Relaxed crystal structures

AlSiCN (P3m1), no spin, relaxed in r2SCAN:
{"group": "P3m1", "cell": {"a": 3.117, "c": 5.056}, "sites": [["Al", "1a", 0, 0, 0], ["Si", "1b", "1/3", "2/3", 0.463], ["N", "1a", 0, 0, 0.6006], ["C", "1b", "1/3", "2/3", 0.1186]]}
